Relaxed structures from a DFT study of an adlayer of CHC on Si-terminated MnP-type RhSi(011) (axes b < a < c)

They can include metastable forms and reference structures, such as a clean host or a free molecule. Learned potentials proposed many of the starting structures, and made any amorphous part.

A slab (C32H16Rh48Si48), relaxed in rev-vdW-DF2 with the first 48 atoms held:
144
Lattice="13.2151 0 0 -5.5688 11.9845 0 0 0 25" pbc="T T F"
Si 12.645 1.027 6
Si 5.431 1.414 6
Si 7.949 4.023 6
Si 0.735 4.41 6
Si 3.253 7.019 6
Si 9.255 7.406 6
Si -1.443 10.016 6
Si 4.559 10.403 6
Rh 10.353 0.718 6.726
Rh 1.421 2.201 6.726
Rh 5.657 3.714 6.726
Rh 9.94 5.197 6.726
Rh 0.961 6.71 6.726
Rh 5.244 8.194 6.726
Rh -3.735 9.707 6.726
Rh 0.548 11.19 6.726
Rh 3.475 0.243 6.992
Rh 7.711 1.756 6.992
Rh -1.221 3.239 6.992
Rh 3.015 4.752 6.992
Rh 7.298 6.235 6.992
Rh -1.681 7.748 6.992
Rh 2.602 9.231 6.992
Rh 6.838 10.744 6.992
Si 3.701 2.543 7.718
Si 9.702 2.93 7.718
Si -0.995 5.539 7.718
Si 5.006 5.926 7.718
Si 7.524 8.535 7.718
Si 0.31 8.922 7.718
Si 2.828 11.531 7.718
Si -4.386 11.918 7.718
Si 0.161 2.173 8.795
Si 6.162 2.559 8.795
Si 8.68 5.169 8.795
Si 1.466 5.556 8.795
Si 3.984 8.165 8.795
Si -3.23 8.552 8.795
Si -0.712 11.161 8.795
Si 5.289 11.548 8.795
Rh 6.848 0.35 9.521
Rh 11.084 1.863 9.521
Rh 2.152 3.346 9.521
Rh 6.388 4.859 9.521
Rh -2.544 6.343 9.521
Rh 1.692 7.856 9.521
Rh 5.975 9.339 9.521
Rh -3.004 10.852 9.521
Rh 4.228 1.401 9.813
Rh 8.45 2.939 9.808
Rh -0.468 4.398 9.813
Rh 3.754 5.935 9.807
Rh 8.051 7.394 9.813
Rh -0.942 8.931 9.808
Rh 3.355 10.39 9.813
Rh 7.577 11.928 9.807
Si 9.105 0.722 10.497
Si 1.969 1.075 10.478
Si 4.409 3.718 10.497
Si 10.488 4.072 10.478
Si -0.287 6.714 10.497
Si 5.792 7.068 10.478
Si 8.232 9.71 10.496
Si 1.096 10.064 10.478
Si 5.595 0.393 11.595
Si 11.564 0.835 11.614
Si 0.899 3.389 11.596
Si 6.868 3.831 11.614
Si 9.418 6.386 11.595
Si 2.172 6.827 11.614
Si 4.722 9.382 11.595
Si -2.524 9.823 11.614
Rh 7.538 1.577 12.325
Rh 2.842 4.574 12.324
Rh -1.854 7.57 12.324
Rh 6.665 10.566 12.324
Rh 3.301 0.14 12.429
Rh 0.594 1.075 12.436
Rh -1.395 3.136 12.429
Rh 9.113 4.071 12.436
Rh 7.124 6.132 12.429
Rh 4.417 7.067 12.436
Rh 2.428 9.128 12.429
Rh -0.279 10.063 12.436
Rh 4.945 2.654 12.554
Rh 0.249 5.649 12.553
Rh 8.768 8.646 12.553
Rh 4.072 11.642 12.553
Si 2.654 2.304 13.339
Si -2.042 5.301 13.339
Si 6.477 8.297 13.339
Si 1.781 11.293 13.339
Si 9.763 1.969 13.382
Si 5.067 4.965 13.382
Si 0.371 7.961 13.382
Si -4.325 10.957 13.382
C -0.249 1.838 14.022
C 6.543 1.942 13.973
C 8.27 4.834 14.022
C 1.847 4.938 13.973
C 3.574 7.83 14.022
C -2.849 7.934 13.973
C -1.122 10.826 14.022
C 5.67 10.931 13.973
C -0.939 2.692 14.631
C 7.579 5.689 14.631
C 2.883 8.685 14.631
C -1.813 11.681 14.63
C 5.662 2.211 14.809
C 0.965 5.207 14.809
C -3.731 8.203 14.809
C 4.789 11.199 14.809
C 9.583 2.038 15.204
C 2.457 2.393 15.166
C 4.887 5.034 15.204
C -2.239 5.389 15.166
C 0.191 8.03 15.204
C 6.28 8.385 15.166
C -4.505 11.026 15.204
C 1.584 11.381 15.166
H 3.369 0.224 15.485
H -1.327 3.22 15.486
H 7.192 6.216 15.485
H 2.496 9.212 15.485
H 5.091 2.369 15.705
H 0.395 5.365 15.704
H 8.914 8.361 15.704
H 4.218 11.358 15.704
C 9.32 2.154 16.387
C 2.403 2.377 16.383
C 4.624 5.15 16.387
C -2.292 5.373 16.383
C -0.072 8.146 16.387
C 6.228 8.37 16.383
C -4.768 11.143 16.387
C 1.532 11.365 16.383
H 9.07 2.267 17.423
H 4.374 5.263 17.423
H -0.322 8.259 17.422
H -5.018 11.256 17.422
H 2.314 2.392 17.45
H -2.38 5.389 17.451
H 6.139 8.386 17.45
H 1.443 11.381 17.451

A slab (C34H17Rh48Si48), relaxed in rev-vdW-DF2 with the first 48 atoms held:
147
Lattice="13.2151 0 0 -5.5688 11.9845 0 0 0 25" pbc="T T F"
Si 12.645 1.027 6
Si 5.431 1.414 6
Si 7.949 4.023 6
Si 0.735 4.41 6
Si 3.253 7.019 6
Si 9.255 7.406 6
Si -1.443 10.016 6
Si 4.559 10.403 6
Rh 10.353 0.718 6.726
Rh 1.421 2.201 6.726
Rh 5.657 3.714 6.726
Rh 9.94 5.197 6.726
Rh 0.961 6.71 6.726
Rh 5.244 8.194 6.726
Rh -3.735 9.707 6.726
Rh 0.548 11.19 6.726
Rh 3.475 0.243 6.992
Rh 7.711 1.756 6.992
Rh -1.221 3.239 6.992
Rh 3.015 4.752 6.992
Rh 7.298 6.235 6.992
Rh -1.681 7.748 6.992
Rh 2.602 9.231 6.992
Rh 6.838 10.744 6.992
Si 3.701 2.543 7.718
Si 9.702 2.93 7.718
Si -0.995 5.539 7.718
Si 5.006 5.926 7.718
Si 7.524 8.535 7.718
Si 0.31 8.922 7.718
Si 2.828 11.531 7.718
Si -4.386 11.918 7.718
Si 0.161 2.173 8.795
Si 6.162 2.559 8.795
Si 8.68 5.169 8.795
Si 1.466 5.556 8.795
Si 3.984 8.165 8.795
Si -3.23 8.552 8.795
Si -0.712 11.161 8.795
Si 5.289 11.548 8.795
Rh 6.848 0.35 9.521
Rh 11.084 1.863 9.521
Rh 2.152 3.346 9.521
Rh 6.388 4.859 9.521
Rh -2.544 6.343 9.521
Rh 1.692 7.856 9.521
Rh 5.975 9.339 9.521
Rh -3.004 10.852 9.521
Rh 3.728 5.913 9.744
Rh 8.049 7.396 9.748
Rh 3.368 10.405 9.743
Rh 4.235 1.373 9.757
Rh 8.451 2.926 9.839
Rh -0.462 4.409 9.788
Rh -0.944 8.919 9.836
Rh 7.575 11.894 9.77
Si 4.44 3.701 10.434
Si 9.107 0.705 10.531
Si 1.939 1.115 10.475
Si 10.492 4.044 10.538
Si 5.719 7.089 10.512
Si 8.241 9.715 10.526
Si 1.101 10.065 10.484
Si -0.294 6.737 10.557
Si 11.649 0.706 11.441
Si 5.572 0.26 11.593
Si 6.853 3.728 11.618
Si 9.432 6.299 11.591
Si 2.15 6.554 11.576
Si 4.862 9.456 11.629
Si -2.45 9.745 11.643
Si 0.878 3.259 11.674
Rh 2.885 4.366 12.113
Rh 3.216 0.07 12.162
Rh 7.117 6.06 12.154
Rh 2.524 9.281 12.221
Rh 11.786 2.977 12.312
Rh 7.571 1.433 12.422
Rh 8.83 8.484 12.418
Rh 4.992 2.614 12.46
Rh 9.073 4.059 12.53
Rh 0.165 5.383 12.451
Rh -1.837 7.434 12.533
Rh -0.256 9.984 12.468
Rh 6.86 10.57 12.498
Rh 4.229 11.589 12.503
Rh 0.673 1.047 12.587
Rh 4.568 7.261 12.622
C 2.632 7.448 13.141
C 11.075 1.145 13.293
Si -2.069 5.072 13.375
Si 6.533 8.296 13.353
Si 2.05 11.233 13.569
Si 9.541 2.054 13.741
C 4.216 4 13.714
C 12.191 0.383 13.765
C -3.632 11.792 13.755
C 6.428 1.873 14.016
C 1.854 8.147 14.045
C 6.947 5.251 14.075
Si 0.036 7.62 14.135
C 2.926 3.78 14.219
Si 5.14 5.56 14.242
C 2.934 0.655 14.285
Si 1.942 2.212 14.28
C 8.088 4.684 14.328
C -3.681 8.891 14.35
Si -4.703 10.379 14.266
C 0.522 5.623 14.399
C -2.889 7.864 14.351
C 0.465 10.889 14.395
C -0.688 10.421 14.573
H 12.321 0.283 14.853
H 2.522 4.566 14.871
C 3.357 10.927 14.852
H 3.745 0.343 14.952
H 2.282 8.577 14.962
C 5.865 2.065 15.1
H -1.597 10.219 15.114
C -2.236 5.043 15.206
H -2.699 7.192 15.192
C 6.681 8.091 15.164
H 8.621 4.49 15.261
C 4.31 10.591 15.544
C 9.384 2.023 15.564
C 0.772 5.602 15.607
C 0.838 2.357 15.734
C -0.459 8.046 15.882
H 5.404 2.276 16.046
C 4.592 5.767 15.995
C 8.013 10.77 15.994
H 5.161 10.299 16.132
C 10.753 5.023 16.404
C 6.78 7.881 16.36
C -0.022 2.473 16.589
H 0.934 5.606 16.666
C 9.202 1.985 16.766
C -0.717 8.312 17.043
C 4.11 5.841 17.111
C 7.836 11.112 17.149
H -0.814 2.564 17.305
H 6.866 7.697 17.412
H 10.578 5.008 17.46
H 9.034 1.923 17.822
H 3.708 5.926 18.101
H -0.951 8.563 18.058
H 7.678 11.42 18.162

A slab (C34H17Rh48Si48), relaxed in rev-vdW-DF2 with the first 48 atoms held:
147
Lattice="13.2151 0 0 -5.5688 11.9845 0 0 0 25" pbc="T T F"
Si 12.645 1.027 6
Si 5.431 1.414 6
Si 7.949 4.023 6
Si 0.735 4.41 6
Si 3.253 7.019 6
Si 9.255 7.406 6
Si -1.443 10.016 6
Si 4.559 10.403 6
Rh 10.353 0.718 6.726
Rh 1.421 2.201 6.726
Rh 5.657 3.714 6.726
Rh 9.94 5.197 6.726
Rh 0.961 6.71 6.726
Rh 5.244 8.194 6.726
Rh -3.735 9.707 6.726
Rh 0.548 11.19 6.726
Rh 3.475 0.243 6.992
Rh 7.711 1.756 6.992
Rh -1.221 3.239 6.992
Rh 3.015 4.752 6.992
Rh 7.298 6.235 6.992
Rh -1.681 7.748 6.992
Rh 2.602 9.231 6.992
Rh 6.838 10.744 6.992
Si 3.701 2.543 7.718
Si 9.702 2.93 7.718
Si -0.995 5.539 7.718
Si 5.006 5.926 7.718
Si 7.524 8.535 7.718
Si 0.31 8.922 7.718
Si 2.828 11.531 7.718
Si -4.386 11.918 7.718
Si 0.161 2.173 8.795
Si 6.162 2.559 8.795
Si 8.68 5.169 8.795
Si 1.466 5.556 8.795
Si 3.984 8.165 8.795
Si -3.23 8.552 8.795
Si -0.712 11.161 8.795
Si 5.289 11.548 8.795
Rh 6.848 0.35 9.521
Rh 11.084 1.863 9.521
Rh 2.152 3.346 9.521
Rh 6.388 4.859 9.521
Rh -2.544 6.343 9.521
Rh 1.692 7.856 9.521
Rh 5.975 9.339 9.521
Rh -3.004 10.852 9.521
Rh 3.728 5.913 9.744
Rh 8.049 7.397 9.748
Rh 3.368 10.405 9.742
Rh 4.235 1.373 9.758
Rh 8.451 2.926 9.838
Rh -0.462 4.409 9.788
Rh -0.944 8.919 9.836
Rh 7.575 11.894 9.771
Si 4.44 3.701 10.434
Si 9.107 0.704 10.531
Si 1.939 1.115 10.475
Si 10.492 4.044 10.537
Si 5.719 7.09 10.513
Si 8.241 9.715 10.526
Si 1.101 10.065 10.485
Si -0.294 6.738 10.557
Si 11.649 0.706 11.441
Si 5.572 0.26 11.592
Si 6.853 3.729 11.618
Si 9.432 6.3 11.591
Si 2.15 6.554 11.576
Si 4.861 9.457 11.629
Si -2.45 9.745 11.643
Si 0.878 3.259 11.674
Rh 2.885 4.366 12.113
Rh 3.216 0.07 12.162
Rh 7.117 6.061 12.155
Rh 2.524 9.282 12.221
Rh 11.786 2.977 12.312
Rh 7.571 1.434 12.422
Rh 8.831 8.484 12.419
Rh 4.992 2.615 12.46
Rh 9.072 4.06 12.529
Rh 0.165 5.383 12.451
Rh -1.837 7.433 12.533
Rh -0.256 9.985 12.468
Rh 6.86 10.57 12.499
Rh 4.229 11.59 12.503
Rh 0.673 1.047 12.588
Rh 4.568 7.262 12.623
C 2.631 7.449 13.141
C 11.074 1.146 13.294
Si -2.068 5.071 13.375
Si 6.532 8.297 13.354
Si 2.049 11.233 13.568
Si 9.54 2.055 13.74
C 4.214 4 13.714
C 12.191 0.384 13.766
C -3.633 11.792 13.756
C 6.43 1.873 14.015
C 1.853 8.147 14.045
C 6.944 5.251 14.076
Si 0.035 7.62 14.135
C 2.924 3.78 14.219
Si 5.138 5.559 14.242
C 2.934 0.655 14.285
Si 1.941 2.211 14.281
C 8.088 4.688 14.326
Si -4.703 10.379 14.266
C 0.523 5.623 14.399
C -2.89 7.862 14.351
C -3.681 8.891 14.351
C 0.464 10.89 14.396
C -0.689 10.422 14.574
H 12.32 0.284 14.854
H 2.522 4.566 14.871
C 3.357 10.929 14.851
H 3.745 0.342 14.952
H 2.28 8.577 14.963
C 5.858 2.071 15.093
H -1.597 10.22 15.115
C -2.234 5.041 15.205
H -2.702 7.188 15.19
C 6.677 8.091 15.164
H 8.624 4.499 15.259
C 4.313 10.597 15.541
C 9.381 2.027 15.563
C 0.773 5.603 15.607
C 0.839 2.355 15.737
C -0.46 8.046 15.882
H 5.394 2.285 16.037
C 4.592 5.761 15.996
C 8.012 10.768 15.995
H 5.166 10.307 16.127
C 10.758 5.019 16.403
C 6.775 7.88 16.361
C -0.014 2.47 16.599
H 0.935 5.609 16.666
C 9.197 1.992 16.765
C -0.721 8.312 17.042
C 4.112 5.827 17.115
C 7.834 11.107 17.15
H -0.8 2.561 17.321
H 6.86 7.696 17.412
H 10.587 5.003 17.46
H 9.027 1.934 17.821
H 3.711 5.904 18.105
H -0.955 8.562 18.058
H 7.674 11.413 18.164

A slab (C34H17Rh48Si48), relaxed in rev-vdW-DF2 with the first 48 atoms held:
147
Lattice="13.2151 0 0 -5.5688 11.9845 0 0 0 25" pbc="T T F"
Si 12.645 1.027 6
Si 5.431 1.414 6
Si 7.949 4.023 6
Si 0.735 4.41 6
Si 3.253 7.019 6
Si 9.255 7.406 6
Si -1.443 10.016 6
Si 4.559 10.403 6
Rh 10.353 0.718 6.726
Rh 1.421 2.201 6.726
Rh 5.657 3.714 6.726
Rh 9.94 5.197 6.726
Rh 0.961 6.71 6.726
Rh 5.244 8.194 6.726
Rh -3.735 9.707 6.726
Rh 0.548 11.19 6.726
Rh 3.475 0.243 6.992
Rh 7.711 1.756 6.992
Rh -1.221 3.239 6.992
Rh 3.015 4.752 6.992
Rh 7.298 6.235 6.992
Rh -1.681 7.748 6.992
Rh 2.602 9.231 6.992
Rh 6.838 10.744 6.992
Si 3.701 2.543 7.718
Si 9.702 2.93 7.718
Si -0.995 5.539 7.718
Si 5.006 5.926 7.718
Si 7.524 8.535 7.718
Si 0.31 8.922 7.718
Si 2.828 11.531 7.718
Si -4.386 11.918 7.718
Si 0.161 2.173 8.795
Si 6.162 2.559 8.795
Si 8.68 5.169 8.795
Si 1.466 5.556 8.795
Si 3.984 8.165 8.795
Si -3.23 8.552 8.795
Si -0.712 11.161 8.795
Si 5.289 11.548 8.795
Rh 6.848 0.35 9.521
Rh 11.084 1.863 9.521
Rh 2.152 3.346 9.521
Rh 6.388 4.859 9.521
Rh -2.544 6.343 9.521
Rh 1.692 7.856 9.521
Rh 5.975 9.339 9.521
Rh -3.004 10.852 9.521
Rh 8.049 7.391 9.742
Rh 4.246 1.378 9.753
Rh 8.442 2.931 9.841
Rh -0.49 4.396 9.797
Rh 3.718 5.899 9.759
Rh -0.95 8.906 9.82
Rh 3.36 10.404 9.765
Rh 7.584 11.905 9.796
Si 1.961 1.109 10.435
Si 9.092 0.738 10.477
Si 4.448 3.701 10.453
Si 10.468 4.058 10.524
Si 5.732 7.057 10.508
Si 8.241 9.702 10.507
Si 1.094 10.06 10.488
Si -0.308 6.736 10.579
Si 11.666 0.746 11.503
Si 5.578 0.236 11.593
Si 0.835 3.3 11.568
Si 6.883 3.713 11.638
Si 9.457 6.304 11.6
Si 2.136 6.499 11.591
Si 4.816 9.325 11.579
Si -2.478 9.732 11.632
Rh 3.223 0.066 12.129
Rh 7.154 6.022 12.145
Rh 2.866 4.295 12.155
Rh 2.496 9.237 12.247
Rh 7.571 1.387 12.429
Rh 8.802 8.483 12.417
Rh -0.288 9.946 12.433
Rh 4.175 11.456 12.368
Rh 0.699 1.103 12.519
Rh 5.005 2.612 12.467
Rh 0.122 5.35 12.466
Rh 6.759 10.526 12.478
Rh 11.839 2.856 12.647
Rh 9.152 4.037 12.56
Rh 4.572 7.183 12.626
Rh -1.846 7.456 12.58
C 2.623 7.398 13.144
C 10.863 1.018 13.349
Si -2.091 5.13 13.448
Si 6.518 8.253 13.356
C 4.341 4.043 13.738
Si 2.115 11.19 13.681
C -3.609 11.827 13.698
Si 9.411 2.05 13.82
C 5.758 11.747 13.822
C 6.407 1.856 14.03
C -0.061 2.329 14.046
C 1.857 8.116 14.049
C 7.07 5.28 14.09
Si 0.016 7.662 14.147
C 2.946 0.691 14.248
Si -4.8 10.538 14.231
Si 2.098 2.312 14.277
C 3.069 3.859 14.293
Si 5.27 5.583 14.286
C -3.027 7.976 14.34
C 0.433 10.868 14.312
C 8.164 4.638 14.38
C 0.542 5.616 14.389
C -3.822 9.008 14.355
C -0.717 10.403 14.52
H 3.752 0.369 14.917
H 2.66 4.66 14.923
H 5.633 11.442 14.867
H 2.295 8.517 14.975
H -1.63 10.225 15.063
C 5.964 2.009 15.173
C 0.513 2.529 15.217
H -2.859 7.281 15.169
C 6.638 8.193 15.18
C 3.053 10.881 15.249
H 8.607 4.371 15.341
C -2.234 5.135 15.281
C 9.344 2.031 15.644
C 0.826 5.692 15.588
C -0.479 8.079 15.893
C 7.905 11.086 15.914
C 4.735 5.772 16.048
H 0.173 3.103 16.081
H 5.59 2.187 16.163
C 3.675 10.484 16.22
C 6.725 8.162 16.395
C 10.807 5.093 16.486
H 1.039 5.802 16.633
C 9.315 2.031 16.86
C -0.768 8.352 17.045
C 7.62 11.558 16.999
H 4.253 10.147 17.057
C 4.291 5.823 17.181
H 10.67 5.065 17.548
H 6.81 8.125 17.462
H 9.277 2.002 17.93
H 7.365 11.977 17.951
H -1.027 8.607 18.052
H 3.924 5.888 18.186

A slab (C34H17Rh48Si48), relaxed in rev-vdW-DF2 with the first 48 atoms held:
147
Lattice="13.2151 0 0 -5.5688 11.9845 0 0 0 25" pbc="T T F"
Si 12.645 1.027 6
Si 5.431 1.414 6
Si 7.949 4.023 6
Si 0.735 4.41 6
Si 3.253 7.019 6
Si 9.255 7.406 6
Si -1.443 10.016 6
Si 4.559 10.403 6
Rh 10.353 0.718 6.726
Rh 1.421 2.201 6.726
Rh 5.657 3.714 6.726
Rh 9.94 5.197 6.726
Rh 0.961 6.71 6.726
Rh 5.244 8.194 6.726
Rh -3.735 9.707 6.726
Rh 0.548 11.19 6.726
Rh 3.475 0.243 6.992
Rh 7.711 1.756 6.992
Rh -1.221 3.239 6.992
Rh 3.015 4.752 6.992
Rh 7.298 6.235 6.992
Rh -1.681 7.748 6.992
Rh 2.602 9.231 6.992
Rh 6.838 10.744 6.992
Si 3.701 2.543 7.718
Si 9.702 2.93 7.718
Si -0.995 5.539 7.718
Si 5.006 5.926 7.718
Si 7.524 8.535 7.718
Si 0.31 8.922 7.718
Si 2.828 11.531 7.718
Si -4.386 11.918 7.718
Si 0.161 2.173 8.795
Si 6.162 2.559 8.795
Si 8.68 5.169 8.795
Si 1.466 5.556 8.795
Si 3.984 8.165 8.795
Si -3.23 8.552 8.795
Si -0.712 11.161 8.795
Si 5.289 11.548 8.795
Rh 6.848 0.35 9.521
Rh 11.084 1.863 9.521
Rh 2.152 3.346 9.521
Rh 6.388 4.859 9.521
Rh -2.544 6.343 9.521
Rh 1.692 7.856 9.521
Rh 5.975 9.339 9.521
Rh -3.004 10.852 9.521
Rh 8.049 7.391 9.742
Rh 4.246 1.379 9.753
Rh 8.442 2.931 9.841
Rh -0.489 4.396 9.797
Rh 3.718 5.899 9.759
Rh -0.951 8.906 9.82
Rh 3.36 10.404 9.765
Rh 7.584 11.905 9.796
Si 1.961 1.109 10.435
Si 9.092 0.738 10.478
Si 4.448 3.701 10.453
Si 10.468 4.058 10.524
Si 5.732 7.057 10.508
Si 8.241 9.702 10.507
Si 1.094 10.06 10.488
Si -0.308 6.736 10.579
Si 11.666 0.747 11.503
Si 5.578 0.236 11.593
Si 0.836 3.3 11.568
Si 6.883 3.713 11.638
Si 9.457 6.304 11.6
Si 2.136 6.5 11.591
Si 4.816 9.325 11.579
Si -2.478 9.731 11.632
Rh 3.223 0.065 12.128
Rh 7.154 6.023 12.145
Rh 2.867 4.295 12.155
Rh 2.496 9.238 12.247
Rh 7.571 1.388 12.429
Rh 8.802 8.482 12.417
Rh -0.288 9.945 12.432
Rh 4.175 11.456 12.368
Rh 0.699 1.103 12.518
Rh 5.005 2.612 12.467
Rh 0.122 5.35 12.466
Rh 6.759 10.526 12.477
Rh 11.84 2.856 12.647
Rh 9.152 4.037 12.561
Rh 4.573 7.183 12.626
Rh -1.846 7.457 12.58
C 2.623 7.398 13.144
C 10.863 1.018 13.35
Si -2.091 5.13 13.448
Si 6.518 8.254 13.356
C 4.342 4.042 13.738
Si 2.114 11.19 13.681
C -3.608 11.826 13.698
Si 9.411 2.051 13.82
C 5.758 11.747 13.822
C 6.407 1.856 14.03
C -0.061 2.329 14.046
C 1.858 8.117 14.05
C 7.07 5.281 14.089
Si 0.017 7.662 14.147
C 2.946 0.69 14.248
Si -4.8 10.538 14.231
Si 2.098 2.312 14.277
C 3.07 3.858 14.293
Si 5.27 5.582 14.286
C -3.027 7.976 14.341
C 0.432 10.868 14.311
C 8.165 4.639 14.38
C 0.543 5.616 14.388
C -3.823 9.007 14.356
C -0.718 10.402 14.519
H 3.752 0.368 14.917
H 2.661 4.659 14.923
H 5.635 11.442 14.867
H 2.296 8.517 14.975
H -1.631 10.224 15.063
C 5.966 2.008 15.174
C 0.514 2.53 15.216
H -2.859 7.28 15.169
C 6.635 8.196 15.18
C 3.052 10.885 15.249
H 8.608 4.372 15.341
C -2.233 5.136 15.281
C 9.345 2.034 15.644
C 0.827 5.693 15.588
C -0.478 8.08 15.893
C 7.904 11.088 15.913
C 4.736 5.77 16.048
H 0.174 3.105 16.079
H 5.593 2.181 16.165
C 3.674 10.493 16.222
C 6.718 8.169 16.396
C 10.807 5.097 16.486
H 1.04 5.804 16.632
C 9.315 2.041 16.86
C -0.765 8.352 17.045
C 7.619 11.564 16.996
H 4.253 10.164 17.061
C 4.294 5.819 17.183
H 10.671 5.072 17.548
H 6.801 8.136 17.462
H 12.932 0.003 17.946
H 9.277 2.018 17.93
H -1.023 8.608 18.053
H 3.929 5.883 18.188

A slab (C40H20Rh48Si48), relaxed in rev-vdW-DF2 with the first 48 atoms held:
156
Lattice="13.2151 0 0 -5.5688 11.9845 0 0 0 25" pbc="T T F"
Si 12.645 1.027 6
Si 5.431 1.414 6
Si 7.949 4.023 6
Si 0.735 4.41 6
Si 3.253 7.019 6
Si 9.255 7.406 6
Si -1.443 10.016 6
Si 4.559 10.403 6
Rh 10.353 0.718 6.726
Rh 1.421 2.201 6.726
Rh 5.657 3.714 6.726
Rh 9.94 5.197 6.726
Rh 0.961 6.71 6.726
Rh 5.244 8.194 6.726
Rh -3.735 9.707 6.726
Rh 0.548 11.19 6.726
Rh 3.475 0.243 6.992
Rh 7.711 1.756 6.992
Rh -1.221 3.239 6.992
Rh 3.015 4.752 6.992
Rh 7.298 6.235 6.992
Rh -1.681 7.748 6.992
Rh 2.602 9.231 6.992
Rh 6.838 10.744 6.992
Si 3.701 2.543 7.718
Si 9.702 2.93 7.718
Si -0.995 5.539 7.718
Si 5.006 5.926 7.718
Si 7.524 8.535 7.718
Si 0.31 8.922 7.718
Si 2.828 11.531 7.718
Si -4.386 11.918 7.718
Si 0.161 2.173 8.795
Si 6.162 2.559 8.795
Si 8.68 5.169 8.795
Si 1.466 5.556 8.795
Si 3.984 8.165 8.795
Si -3.23 8.552 8.795
Si -0.712 11.161 8.795
Si 5.289 11.548 8.795
Rh 6.848 0.35 9.521
Rh 11.084 1.863 9.521
Rh 2.152 3.346 9.521
Rh 6.388 4.859 9.521
Rh -2.544 6.343 9.521
Rh 1.692 7.856 9.521
Rh 5.975 9.339 9.521
Rh -3.004 10.852 9.521
Rh 8.018 7.371 9.729
Rh 3.353 10.381 9.685
Rh 4.211 1.403 9.84
Rh 8.459 2.929 9.848
Rh -0.483 4.423 9.815
Rh 3.738 5.9 9.755
Rh -0.937 8.94 9.781
Rh 7.609 11.909 9.87
Si 1.088 10.078 10.411
Si 4.444 3.724 10.527
Si 10.462 4.097 10.531
Si -0.262 6.746 10.546
Si 8.261 9.648 10.545
Si 9.122 0.653 10.611
Si 1.952 1.08 10.644
Si 5.69 7.081 10.593
Si 11.566 0.681 11.433
Si 2.145 6.555 11.518
Si 4.802 9.459 11.549
Si 5.578 0.387 11.568
Si 0.844 3.332 11.575
Si 6.833 3.717 11.645
Si 9.476 6.411 11.578
Si -2.467 9.858 11.562
Rh 2.776 4.382 12.111
Rh -1.834 7.645 12.196
Rh 2.535 9.39 12.167
Rh 7.596 1.46 12.342
Rh -1.377 3.116 12.299
Rh 7.228 6.361 12.28
Rh 6.719 10.492 12.4
Rh 3.308 0.216 12.498
Rh -0.18 10.114 12.528
Rh 4.949 2.587 12.579
Rh 9.132 4.072 12.55
Rh 0.122 5.564 12.634
Rh 0.556 1.024 12.73
Rh 8.867 8.764 12.654
Rh 4.604 7.395 12.778
Rh 4.247 11.709 12.788
C 2.631 7.56 12.976
C 11.722 1.231 13.176
C 7.269 4.578 13.219
Si 6.656 8.346 13.544
Si 1.892 11.255 13.457
Si -0.021 7.777 13.774
Si -4.312 10.819 13.829
C 6.286 1.492 13.917
C -2.833 7.739 13.89
C 1.791 8.223 13.872
C -1.345 10.556 13.912
Si 9.23 2.044 13.981
C 11.092 2.006 14.146
Si -1.453 4.628 14.117
C 2.208 4.59 14.102
C 5.675 10.598 14.083
C 3.172 3.584 14.173
Si 2.716 1.761 14.257
C 9.847 4.758 14.324
C 6.971 5.44 14.269
C 4.569 3.759 14.439
C 1.175 5.302 14.433
C -2.445 11.02 14.475
C 0.789 1.731 14.578
H 2.168 8.67 14.793
H 7.795 5.788 14.91
C -3.549 8.07 14.851
C 5.946 1.033 15.02
C 4.25 6.808 14.966
C 4.866 10.889 14.983
H 11.578 2.196 15.112
H 4.972 2.988 15.105
Si 5.332 5.312 15.072
C 1.833 10.95 15.281
H 0.905 5.672 15.422
C 6.712 8.185 15.378
C 9.573 5.101 15.491
H -2.429 11.414 15.499
C -0.443 7.868 15.569
C -4.913 10.851 15.583
C 0.6 2.084 15.745
C 8.725 2.045 15.751
H 9.201 8.248 15.801
C -1.049 4.474 15.938
C 3.578 7.333 15.861
H 4.346 11.017 15.915
H 5.593 0.753 15.988
C 3.279 1.482 16.028
C 1.825 10.579 16.445
H 9.466 5.389 16.519
H 3 7.818 16.626
C 6.773 7.947 16.572
H 0.532 2.376 16.771
C -0.589 7.94 16.776
C 8.062 10.926 16.774
C 5.608 4.965 16.869
C 8.542 2.078 16.954
C -0.902 4.53 17.148
C 3.507 1.443 17.226
H 1.763 10.3 17.477
H 6.785 7.739 17.622
H -0.772 8.007 17.829
H 7.788 10.987 17.807
H 8.337 2.107 18.005
C 5.784 4.657 18.034
H -0.763 4.569 18.209
H 3.724 1.414 18.274
H 5.936 4.395 19.062
